Relaxed structures from a DFT study of Ta on Si's site in SiGe (F-43m)

They can include metastable forms and reference structures, such as a clean host or a free molecule. Learned potentials proposed many of the starting structures, and made any amorphous part.

A periodic cell (Ge108Si107Ta, charge +1), relaxed in HSE06:
216
Lattice="-0.0001 0 -16.6403 16.6402 0 0.0001 0 -16.6402 0" pbc="T T T"
Ge 2.828 -13.798 -16.632
Ge 16.614 -5.629 -16.615
Ge 5.556 -5.548 -16.636
Ge 13.778 -2.823 -16.608
Si 1.439 -15.311 -15.413
Si 6.925 -15.251 -15.256
Si 12.502 -15.247 -15.297
Si 9.715 -12.491 -15.259
Si 15.273 -12.497 -15.274
Si 1.389 -9.714 -15.253
Si 6.951 -9.705 -15.251
Si 12.48 -9.727 -15.255
Si 4.187 -6.959 -15.27
Si 6.941 -4.162 -15.253
Si 4.142 -1.394 -15.28
Si 9.702 -1.383 -15.255
Si 15.252 -1.39 -15.253
Si 4.189 -12.436 -15.238
Si 15.214 -6.97 -15.215
Si 9.703 -6.945 -15.248
Si 1.374 -4.249 -15.154
Si 12.434 -4.207 -15.212
Ge 0.039 -13.93 -13.964
Ge 2.773 -16.629 -13.908
Ge 8.317 -16.634 -13.869
Ge 13.865 -16.606 -13.866
Ge 5.547 -13.863 -13.864
Ge 11.112 -13.875 -13.879
Ge 2.78 -11.084 -13.856
Ge 8.328 -11.105 -13.867
Ge 13.88 -11.112 -13.881
Ge 0.005 -8.337 -13.858
Ge 5.56 -8.331 -13.854
Ge 11.09 -8.338 -13.869
Ge 8.322 -5.549 -13.863
Ge 5.55 -2.765 -13.889
Ge 11.073 -2.773 -13.857
Ge 2.852 -5.603 -13.817
Ge 13.839 -5.574 -13.84
Ge 16.607 -2.823 -13.779
Si 4.155 -15.261 -12.491
Si 9.716 -15.255 -12.489
Si 15.296 -15.247 -12.503
Si 1.394 -12.524 -12.524
Si 6.938 -12.486 -12.477
Si 12.488 -12.484 -12.489
Si 4.163 -9.704 -12.465
Si 9.704 -9.716 -12.478
Si 15.254 -9.727 -12.48
Si 12.46 -6.961 -12.46
Si 1.376 -6.943 -12.467
Si 6.935 -6.929 -12.472
Si 9.695 -4.163 -12.464
Si 4.181 -4.129 -12.468
Si 1.397 -1.37 -12.495
Si 6.929 -1.382 -12.484
Si 12.486 -1.403 -12.487
Si 15.211 -4.207 -12.435
Ge 5.543 -16.639 -11.097
Ge 2.776 -13.876 -11.101
Ge 8.328 -13.871 -11.095
Ge 13.878 -13.874 -11.113
Ge 0.01 -11.128 -11.121
Ge 5.551 -11.099 -11.087
Ge 11.097 -11.101 -11.097
Ge 2.782 -8.313 -11.08
Ge 8.319 -8.323 -11.09
Ge 13.868 -8.338 -11.091
Ge 0.004 -5.556 -11.071
Ge 11.083 -5.552 -11.084
Ge 5.55 -5.54 -11.082
Ge 2.768 -2.762 -11.092
Ge 8.307 -2.769 -11.084
Ge 13.856 -2.773 -11.074
Ge 0.004 -0.003 -11.094
Ge 11.093 -0.001 -11.093
Si 1.39 -15.254 -9.706
Si 6.934 -15.255 -9.709
Si 12.489 -15.255 -9.717
Si 4.16 -12.488 -9.708
Si 9.708 -12.481 -9.709
Si 15.259 -12.491 -9.716
Si 1.384 -9.72 -9.726
Si 6.931 -9.705 -9.703
Si 12.477 -9.716 -9.705
Si 4.156 -6.914 -9.691
Si 9.697 -6.934 -9.697
Si 15.247 -6.945 -9.704
Si 12.463 -4.163 -9.696
Si 1.386 -4.149 -9.701
Si 6.922 -4.146 -9.686
Si 4.157 -1.378 -9.7
Si 9.691 -1.383 -9.691
Si 15.254 -1.383 -9.703
Ge 2.77 -16.637 -8.31
Ge 13.869 -16.634 -8.318
Ge 0.001 -13.869 -8.32
Ge 5.549 -13.874 -8.318
Ge 11.094 -13.871 -8.329
Ge 2.777 -11.088 -8.331
Ge 8.321 -11.093 -8.321
Ge 13.866 -11.105 -8.328
Ge 0.002 -8.327 -8.332
Ge 5.547 -8.311 -8.318
Ge 11.089 -8.323 -8.32
Ge 2.771 -5.523 -8.301
Ge 8.312 -5.542 -8.312
Ge 13.862 -5.549 -8.322
Ge 0.001 -2.764 -8.314
Ge 5.528 -2.762 -8.295
Ge 11.084 -2.769 -8.308
Ge 8.289 -0.001 -8.29
Si 15.251 -9.705 -6.952
Si 9.708 -15.255 -6.935
Si 15.255 -15.251 -6.926
Si 4.156 -15.25 -6.922
Si 1.385 -12.465 -6.947
Si 6.935 -12.481 -6.936
Si 12.477 -12.486 -6.938
Si 4.161 -9.701 -6.939
Si 9.702 -9.705 -6.932
Si 1.387 -6.935 -6.941
Si 6.924 -6.921 -6.924
Si 12.472 -6.929 -6.935
Si 15.252 -4.162 -6.942
Si 4.138 -4.13 -6.892
Si 9.685 -4.146 -6.923
Si 1.379 -1.376 -6.918
Si 6.874 -1.369 -6.875
Si 12.483 -1.382 -6.93
Ge 2.781 -13.838 -5.566
Ge 0 -11.074 -5.567
Ge 5.554 -11.084 -5.555
Ge 11.087 -11.099 -5.552
Ge 2.776 -8.314 -5.552
Ge 13.853 -8.331 -5.561
Ge 11.081 -5.54 -5.551
Ge 16.635 -5.548 -5.557
Ge 13.888 -2.765 -5.551
Ge 0.013 -16.617 -5.529
Ge 8.317 -13.874 -5.55
Ge 13.864 -13.863 -5.548
Ge 8.317 -8.311 -5.547
Ge 5.535 -5.533 -5.536
Ge 8.295 -2.762 -5.529
Ge 2.74 -2.743 -5.489
Ge 11.096 0.002 -5.543
Ge 5.447 -0.003 -5.448
Si 12.491 -15.261 -4.155
Si 1.393 -15.19 -4.168
Si 6.921 -15.25 -4.157
Si 4.169 -12.465 -4.17
Si 9.707 -12.488 -4.161
Si 15.237 -12.436 -4.19
Si 1.392 -9.703 -4.171
Si 6.938 -9.701 -4.162
Si 12.465 -9.704 -4.163
Si 15.27 -6.959 -4.188
Si 4.156 -6.93 -4.157
Si 9.691 -6.914 -4.157
Si 12.467 -4.129 -4.182
Si 9.7 -1.378 -4.157
Si 1.352 -4.166 -4.134
Si 6.891 -4.13 -4.139
Si 15.279 -1.394 -4.143
Si 3.98 -1.324 -3.981
Ge 13.816 -5.603 -2.852
Ge 8.309 -16.637 -2.771
Ge 13.908 -16.629 -2.774
Ge 11.1 -13.876 -2.777
Ge 5.565 -13.838 -2.781
Ge 16.631 -13.798 -2.828
Ge 2.782 -11.081 -2.783
Ge 8.331 -11.088 -2.778
Ge 13.855 -11.084 -2.781
Ge 5.551 -8.314 -2.777
Ge 11.079 -8.314 -2.783
Ge 16.638 -8.331 -2.776
Ge 2.77 -5.54 -2.771
Ge 8.301 -5.523 -2.772
Ge 11.091 -2.762 -2.769
Ge 0.087 -2.694 -2.708
Ge 5.489 -2.743 -2.741
Ge 2.53 -16.518 -2.531
Si 9.705 -15.254 -1.39
Si 15.412 -15.311 -1.44
Si 4.167 -15.19 -1.394
Si 1.4 -12.468 -1.401
Si 6.946 -12.465 -1.386
Si 12.524 -12.524 -1.395
Si 4.17 -9.703 -1.393
Si 9.725 -9.72 -1.385
Si 15.252 -9.714 -1.39
Si 1.397 -6.946 -1.398
Si 6.94 -6.935 -1.388
Si 12.467 -6.943 -1.377
Si 4.134 -4.166 -1.352
Si 15.154 -4.249 -1.375
Si 9.7 -4.149 -1.387
Si 6.917 -1.376 -1.379
Si 12.494 -1.37 -1.398
Ge 0.605 -0.092 -0.606
Ta 0.117 -2.651 -0.118
Ge 2.707 -2.694 -0.088
Ge 5.528 -16.617 -0.014
Ge 8.319 -13.869 -0.002
Ge 13.964 -13.93 -0.04
Ge 0.01 -11.094 -0.01
Ge 5.566 -11.074 0
Ge 11.12 -11.128 -0.011
Ge 2.775 -8.331 0.001
Ge 8.331 -8.327 -0.003
Ge 13.858 -8.337 -0.005
Ge 11.07 -5.556 -0.004
Ge 8.313 -2.764 -0.002
Ge 11.093 -0.003 -0.005

A periodic cell (Ge108Si107Ta, charge -1, net moment 2 μB), relaxed in HSE06:
216
Lattice="-0.0001 0 -16.6403 16.6402 0 0.0001 0 -16.6402 0" pbc="T T T"
Ge 16.569 -16.569 -16.569
Ge 11.086 -11.086 -16.638
Ge 8.328 -8.328 -16.638
Ge 2.844 -2.844 -16.569
Si 6.93 -15.257 -15.257
Si 12.48 -15.252 -15.252
Si 4.156 -12.483 -15.257
Si 9.706 -12.48 -15.252
Si 15.252 -12.48 -15.252
Si 1.387 -9.707 -15.253
Si 6.934 -9.707 -15.252
Si 12.48 -9.706 -15.252
Si 4.161 -6.934 -15.252
Si 9.707 -6.934 -15.252
Si 15.257 -6.93 -15.257
Si 6.934 -4.161 -15.252
Si 12.483 -4.156 -15.257
Si 9.707 -1.387 -15.253
Si 1.374 -15.227 -15.227
Si 1.4 -4.186 -15.227
Si 4.186 -1.4 -15.227
Si 15.227 -1.374 -15.227
Ge 5.545 -13.869 -13.869
Ge 11.093 -13.867 -13.866
Ge 2.775 -11.093 -13.866
Ge 8.319 -11.094 -13.866
Ge 13.867 -11.093 -13.866
Ge -0.001 -8.321 -13.866
Ge 5.547 -8.32 -13.866
Ge 11.094 -8.319 -13.866
Ge 8.32 -5.547 -13.866
Ge 13.869 -5.545 -13.869
Ge 0.001 -2.772 -13.873
Ge 11.093 -2.775 -13.866
Ge 2.772 -0.001 -13.873
Ge 8.321 0.001 -13.866
Ge 0.004 -13.843 -13.843
Ge 2.769 -5.571 -13.843
Ge 5.571 -2.769 -13.843
Ge 13.843 -0.004 -13.843
Si 4.156 -15.257 -12.483
Si 9.706 -15.253 -12.48
Si 15.252 -15.252 -12.48
Si 1.387 -12.464 -12.464
Si 6.932 -12.482 -12.482
Si 12.48 -12.481 -12.48
Si 4.161 -9.707 -12.48
Si 9.707 -9.707 -12.48
Si 15.253 -9.706 -12.48
Si 1.386 -6.949 -12.464
Si 6.933 -6.933 -12.48
Si 12.482 -6.932 -12.482
Si 4.161 -4.161 -12.48
Si 9.707 -4.161 -12.48
Si 15.257 -4.156 -12.483
Si 1.387 -1.387 -12.484
Si 6.949 -1.386 -12.464
Si 12.464 -1.387 -12.464
Ge 2.775 -13.866 -11.093
Ge 8.319 -13.866 -11.094
Ge 13.867 -13.867 -11.093
Ge -0.002 -11.086 -11.086
Ge 5.547 -11.094 -11.094
Ge 11.094 -11.094 -11.093
Ge 2.775 -8.328 -11.086
Ge 8.32 -8.32 -11.093
Ge 13.866 -8.319 -11.094
Ge -0.001 -5.547 -11.093
Ge 5.547 -5.547 -11.093
Ge 11.094 -5.548 -11.094
Ge 2.773 -2.773 -11.095
Ge 8.328 -2.775 -11.086
Ge 13.866 -2.775 -11.093
Ge 0 0 -11.095
Ge 5.547 0.001 -11.093
Ge 11.086 0.002 -11.086
Si 1.387 -15.253 -9.707
Si 6.934 -15.253 -9.707
Si 12.48 -15.253 -9.706
Si 4.161 -12.48 -9.707
Si 9.707 -12.48 -9.707
Si 15.253 -12.48 -9.706
Si 1.387 -9.707 -9.707
Si 6.933 -9.707 -9.707
Si 12.48 -9.707 -9.707
Si 4.161 -6.934 -9.706
Si 9.707 -6.933 -9.707
Si 15.253 -6.934 -9.707
Si 1.387 -4.16 -9.707
Si 6.934 -4.161 -9.706
Si 12.48 -4.161 -9.707
Si 4.16 -1.387 -9.707
Si 9.707 -1.387 -9.707
Si 15.253 -1.387 -9.707
Ge -0.001 -13.866 -8.32
Ge 5.547 -13.867 -8.32
Ge 11.094 -13.866 -8.319
Ge 2.775 -11.086 -8.328
Ge 8.32 -11.094 -8.32
Ge 13.866 -11.095 -8.319
Ge -0.002 -8.328 -8.328
Ge 5.547 -8.319 -8.319
Ge 11.094 -8.32 -8.32
Ge 2.775 -5.547 -8.32
Ge 8.319 -5.547 -8.319
Ge 13.867 -5.547 -8.32
Ge 0 -2.773 -8.319
Ge 5.547 -2.775 -8.32
Ge 11.086 -2.775 -8.328
Ge 2.773 0 -8.319
Ge 8.328 0.002 -8.328
Ge 13.866 0.001 -8.32
Si 4.161 -15.252 -6.934
Si 9.707 -15.253 -6.933
Si 15.257 -15.257 -6.93
Si 1.386 -12.464 -6.949
Si 6.933 -12.48 -6.933
Si 12.482 -12.482 -6.931
Si 4.161 -9.706 -6.934
Si 9.707 -9.707 -6.933
Si 15.253 -9.707 -6.933
Si 1.387 -6.95 -6.949
Si 6.932 -6.932 -6.931
Si 12.48 -6.933 -6.933
Si 4.156 -4.156 -6.93
Si 9.706 -4.161 -6.933
Si 15.252 -4.161 -6.934
Si 1.387 -1.387 -6.93
Si 6.95 -1.387 -6.949
Si 12.464 -1.387 -6.949
Ge 2.769 -13.843 -5.57
Ge 0.005 -5.571 -5.571
Ge 13.843 -2.769 -5.57
Ge 5.571 -0.005 -5.571
Ge 8.321 -13.867 -5.547
Ge 13.869 -13.869 -5.544
Ge -0.001 -11.093 -5.547
Ge 5.547 -11.093 -5.547
Ge 11.095 -11.095 -5.547
Ge 2.775 -8.321 -5.547
Ge 8.319 -8.319 -5.547
Ge 13.867 -8.321 -5.547
Ge 5.545 -5.545 -5.544
Ge 11.093 -5.547 -5.547
Ge 2.772 -2.772 -5.541
Ge 8.321 -2.775 -5.547
Ge 0.001 -0.002 -5.54
Ge 11.093 0.001 -5.547
Si 6.934 -15.252 -4.161
Si 12.483 -15.257 -4.156
Si 1.4 -15.227 -4.186
Si 4.161 -12.48 -4.161
Si 9.707 -12.48 -4.161
Si 15.257 -12.483 -4.156
Si 1.387 -9.707 -4.16
Si 6.934 -9.706 -4.161
Si 12.48 -9.707 -4.161
Si 4.156 -6.93 -4.156
Si 9.706 -6.934 -4.161
Si 15.252 -6.934 -4.161
Si 1.374 -4.186 -4.186
Si 6.93 -4.156 -4.156
Si 12.48 -4.162 -4.161
Si 4.186 -1.374 -4.186
Si 9.707 -1.387 -4.16
Si 15.227 -1.4 -4.186
Ge 2.845 -16.569 -2.844
Ge 0.002 -13.873 -2.772
Ge 11.093 -13.866 -2.774
Ge 5.571 -13.843 -2.769
Ge 2.773 -11.095 -2.773
Ge 8.328 -11.086 -2.775
Ge 13.866 -11.093 -2.774
Ge 0 -8.319 -2.773
Ge 5.548 -8.321 -2.774
Ge 11.086 -8.328 -2.775
Ge 13.843 -5.571 -2.769
Ge 2.772 -5.541 -2.772
Ge 8.321 -5.547 -2.774
Ge 5.541 -2.772 -2.772
Ge 11.095 -2.773 -2.773
Ge 16.569 -2.845 -2.844
Ge 8.319 0 -2.773
Ge 13.873 -0.001 -2.772
Si 9.707 -15.253 -1.386
Si 4.187 -15.227 -1.4
Si 15.227 -15.227 -1.373
Si 1.387 -12.484 -1.387
Si 6.95 -12.464 -1.386
Si 12.464 -12.464 -1.387
Si 4.16 -9.707 -1.386
Si 9.707 -9.707 -1.386
Si 15.253 -9.707 -1.386
Si 1.387 -6.93 -1.386
Si 6.949 -6.949 -1.387
Si 12.464 -6.95 -1.386
Si 4.186 -4.186 -1.373
Si 9.707 -4.16 -1.386
Si 15.227 -4.186 -1.399
Ta 1.387 -1.387 -1.387
Si 6.93 -1.387 -1.386
Si 12.484 -1.387 -1.386
Ge 2.772 -13.873 -0.001
Ge 8.321 -13.866 0.001
Ge 13.843 -13.843 -0.004
Ge 0 -11.095 0
Ge 5.548 -11.093 0.001
Ge 2.773 -8.319 0
Ge 13.866 -8.321 0.001
Ge 5.571 -5.571 -0.004
Ge 0.001 -5.541 -0.001
Ge 11.093 -5.547 0.001
Ge 8.319 -2.773 0
Ge 13.873 -2.772 -0.001
Ge 5.541 -0.001 -0.001
Ge 11.095 0 0

A periodic cell (Ge108Si107Ta, net moment 1 μB), relaxed in HSE06:
216
Lattice="-0.0001 0 -16.6403 16.6402 0 0.0001 0 -16.6402 0" pbc="T T T"
Ge 2.829 -13.8 -16.632
Ge 16.626 -5.599 -16.637
Ge 5.553 -5.545 -16.637
Si 1.439 -15.305 -15.407
Si 6.926 -15.252 -15.258
Si 12.506 -15.253 -15.289
Si 9.716 -12.492 -15.258
Si 15.273 -12.498 -15.273
Si 1.389 -9.708 -15.256
Si 6.951 -9.704 -15.251
Si 12.481 -9.729 -15.254
Si 4.185 -6.955 -15.265
Si 6.941 -4.162 -15.252
Si 4.151 -1.397 -15.275
Si 9.707 -1.383 -15.258
Si 15.224 -1.375 -15.251
Si 4.189 -12.435 -15.24
Si 9.702 -6.944 -15.248
Si 15.22 -6.947 -15.245
Si 1.39 -4.281 -15.158
Si 12.456 -4.195 -15.245
Ge 0.039 -13.928 -13.959
Ge 2.772 -16.633 -13.91
Ge 8.32 -16.635 -13.871
Ge 5.546 -13.863 -13.866
Ge 11.114 -13.876 -13.879
Ge 2.779 -11.081 -13.858
Ge 8.328 -11.105 -13.867
Ge 13.881 -11.113 -13.88
Ge 0 -8.321 -13.874
Ge 5.559 -8.33 -13.855
Ge 11.091 -8.337 -13.87
Ge 13.845 -5.565 -13.856
Ge 8.321 -5.549 -13.862
Ge 5.556 -2.764 -13.883
Ge 11.087 -2.777 -13.872
Ge 13.865 -16.61 -13.847
Ge 2.853 -5.599 -13.802
Ge 16.612 -2.827 -13.805
Si 4.153 -15.263 -12.493
Si 9.717 -15.257 -12.489
Si 15.295 -15.244 -12.494
Si 1.393 -12.52 -12.523
Si 6.937 -12.486 -12.478
Si 12.489 -12.486 -12.487
Si 4.162 -9.703 -12.465
Si 9.705 -9.714 -12.478
Si 15.257 -9.718 -12.489
Si 12.466 -6.953 -12.472
Si 1.376 -6.944 -12.465
Si 6.934 -6.929 -12.471
Si 9.704 -4.161 -12.473
Si 4.187 -4.129 -12.459
Si 1.392 -1.378 -12.504
Si 6.935 -1.382 -12.482
Si 12.482 -1.404 -12.482
Si 15.22 -4.201 -12.447
Ge 5.543 -16.638 -11.098
Ge 2.776 -13.875 -11.102
Ge 8.328 -13.872 -11.095
Ge 13.88 -13.872 -11.107
Ge 0.009 -11.12 -11.124
Ge 5.55 -11.099 -11.088
Ge 11.098 -11.1 -11.097
Ge 2.778 -8.315 -11.078
Ge 8.32 -8.323 -11.09
Ge 13.869 -8.332 -11.096
Ge 0 -5.554 -11.073
Ge 11.088 -5.551 -11.088
Ge 5.554 -5.54 -11.076
Ge 2.767 -2.76 -11.093
Ge 8.315 -2.77 -11.087
Ge 13.859 -2.777 -11.076
Ge 0.007 -0.008 -11.096
Ge 11.09 -0.005 -11.09
Si 1.391 -15.256 -9.707
Si 6.934 -15.256 -9.708
Si 12.489 -15.258 -9.715
Si 4.159 -12.488 -9.707
Si 9.708 -12.482 -9.709
Si 15.259 -12.483 -9.716
Si 1.384 -9.72 -9.723
Si 6.931 -9.705 -9.703
Si 12.479 -9.712 -9.708
Si 4.154 -6.914 -9.69
Si 9.7 -6.933 -9.7
Si 15.248 -6.943 -9.703
Si 12.467 -4.163 -9.695
Si 1.385 -4.149 -9.7
Si 6.931 -4.147 -9.686
Si 4.156 -1.377 -9.701
Si 9.691 -1.385 -9.688
Si 15.255 -1.385 -9.703
Ge 2.769 -16.638 -8.308
Ge 13.869 -16.638 -8.316
Ge 0 -13.867 -8.324
Ge 5.548 -13.875 -8.316
Ge 11.094 -13.873 -8.329
Ge 2.776 -11.09 -8.329
Ge 8.32 -11.094 -8.321
Ge 13.867 -11.1 -8.328
Ge 0.001 -8.327 -8.33
Ge 5.545 -8.311 -8.318
Ge 11.092 -8.321 -8.32
Ge 2.769 -5.524 -8.299
Ge 8.317 -5.542 -8.31
Ge 13.864 -5.548 -8.318
Ge 0.001 -2.765 -8.31
Ge 5.531 -2.763 -8.3
Ge 11.084 -2.771 -8.307
Ge 8.289 -0.003 -8.289
Si 4.156 -15.251 -6.92
Si 9.708 -15.257 -6.934
Si 15.257 -15.251 -6.93
Si 1.385 -12.468 -6.946
Si 6.934 -12.481 -6.935
Si 12.477 -12.484 -6.94
Si 4.159 -9.701 -6.937
Si 9.703 -9.704 -6.933
Si 15.249 -9.702 -6.947
Si 1.38 -6.932 -6.936
Si 6.924 -6.922 -6.926
Si 12.472 -6.93 -6.932
Si 15.253 -4.161 -6.933
Si 4.14 -4.128 -6.896
Si 9.69 -4.149 -6.918
Si 1.379 -1.375 -6.913
Si 6.874 -1.37 -6.876
Si 12.485 -1.389 -6.927
Ge 13.865 -13.862 -5.551
Ge 2.777 -13.842 -5.563
Ge -0.001 -11.075 -5.566
Ge 5.551 -11.085 -5.553
Ge 11.087 -11.099 -5.552
Ge 2.774 -8.311 -5.551
Ge 13.856 -8.327 -5.554
Ge 0.004 -16.619 -5.526
Ge 8.316 -13.876 -5.549
Ge 8.316 -8.311 -5.548
Ge 5.536 -5.532 -5.538
Ge 11.087 -5.539 -5.542
Ge 16.637 -5.544 -5.543
Ge 8.294 -2.763 -5.53
Ge 13.887 -2.766 -5.54
Ge 2.743 -2.749 -5.489
Ge 11.097 -0.001 -5.545
Ge 5.448 -0.007 -5.449
Si 6.92 -15.253 -4.156
Si 12.493 -15.26 -4.158
Si 1.394 -15.2 -4.165
Si 4.166 -12.468 -4.167
Si 9.706 -12.489 -4.161
Si 15.239 -12.44 -4.187
Si 1.39 -9.702 -4.169
Si 6.936 -9.702 -4.161
Si 12.464 -9.705 -4.162
Si 4.154 -6.924 -4.157
Si 9.69 -6.917 -4.156
Si 15.256 -6.948 -4.174
Si 12.481 -4.147 -4.164
Si 9.7 -1.381 -4.158
Si 1.345 -4.15 -4.128
Si 6.89 -4.13 -4.138
Si 15.284 -1.403 -4.139
Si 3.98 -1.324 -3.983
Ge 13.91 -16.628 -2.781
Ge 11.101 -13.876 -2.778
Ge 5.559 -13.846 -2.777
Ge 16.632 -13.805 -2.826
Ge 2.781 -11.081 -2.781
Ge 8.324 -11.094 -2.777
Ge 13.856 -11.085 -2.78
Ge 5.549 -8.311 -2.778
Ge 11.069 -8.324 -2.78
Ge 16.638 -8.326 -2.778
Ge 13.821 -5.604 -2.797
Ge 2.769 -5.53 -2.775
Ge 8.301 -5.524 -2.771
Ge 11.095 -2.763 -2.774
Ge 8.31 0.001 -2.77
Ge 0.09 -2.681 -2.711
Ge 5.485 -2.745 -2.74
Ge 2.518 -16.542 -2.529
Si 15.212 -4.176 -1.47
Si 9.706 -15.254 -1.39
Si 15.41 -15.315 -1.435
Si 4.156 -15.202 -1.399
Si 1.4 -12.47 -1.4
Si 6.941 -12.47 -1.387
Si 12.523 -12.526 -1.393
Si 4.168 -9.699 -1.392
Si 9.717 -9.728 -1.386
Si 15.253 -9.711 -1.39
Si 12.451 -6.959 -1.377
Si 1.397 -6.937 -1.404
Si 6.938 -6.934 -1.386
Si 9.703 -4.149 -1.388
Si 6.916 -1.377 -1.38
Si 12.496 -1.367 -1.408
Si 4.128 -4.159 -1.346
Ge 0.595 -0.098 -0.578
Ge 2.703 -2.69 -0.067
Ta 0.139 -2.624 -0.053
Ge 5.527 -16.618 -0.012
Ge 8.319 -13.868 -0.002
Ge 13.962 -13.933 -0.038
Ge 0.009 -11.094 -0.011
Ge 5.566 -11.072 -0.001
Ge 11.119 -11.128 -0.01
Ge 2.773 -8.323 -0.002
Ge 8.331 -8.327 -0.003
Ge 13.854 -8.337 -0.004
Ge 11.071 -5.558 -0.003
Ge 8.314 -2.764 -0.002
Ge 13.801 -2.802 0.001
Ge 11.098 -0.003 -0.009
